Relaxed point defects in HfC4Al4 (P-3m1)

Each is one defect in a periodic cell, named by the atoms that it adds and removes. Nearby atoms may have rearranged, and its site needn't be the most stable one. Unless it was free, the lattice is the bulk crystal's, which may come from another functional.

One interstitial He atom (Al12C12HeHf3), relaxed in r2SCAN with the lattice free:
28
Lattice="-5.0116 -2.8935 0 5.0116 -2.8935 0 0 0 10.9574" pbc="T T T"
C 0 -3.859 1.303
C -1.67 -0.964 1.303
C 1.67 -0.964 1.303
Al 0 -2 2.258
Al -3.28 -1.893 2.258
Al 3.28 -1.893 2.258
He 0 0 2.893
C -3.334 -1.925 4.199
C 0 -1.937 4.199
C 3.334 -1.925 4.199
Al 0 -3.852 4.555
Al -1.676 -0.967 4.555
Al 1.676 -0.967 4.555
Al -3.339 -1.928 6.365
Al 0 -1.932 6.365
Al 3.339 -1.928 6.365
C 0 -3.86 6.7
C -1.668 -0.963 6.7
C 1.668 -0.963 6.7
Al 0 -3.864 8.62
Al -1.665 -0.962 8.62
Al 1.665 -0.962 8.62
C -3.341 -1.929 9.564
C 0 -1.929 9.564
C 3.341 -1.929 9.564
Hf -1.671 -2.893 10.903
Hf 1.671 -2.893 10.903
Hf 0 0 10.928
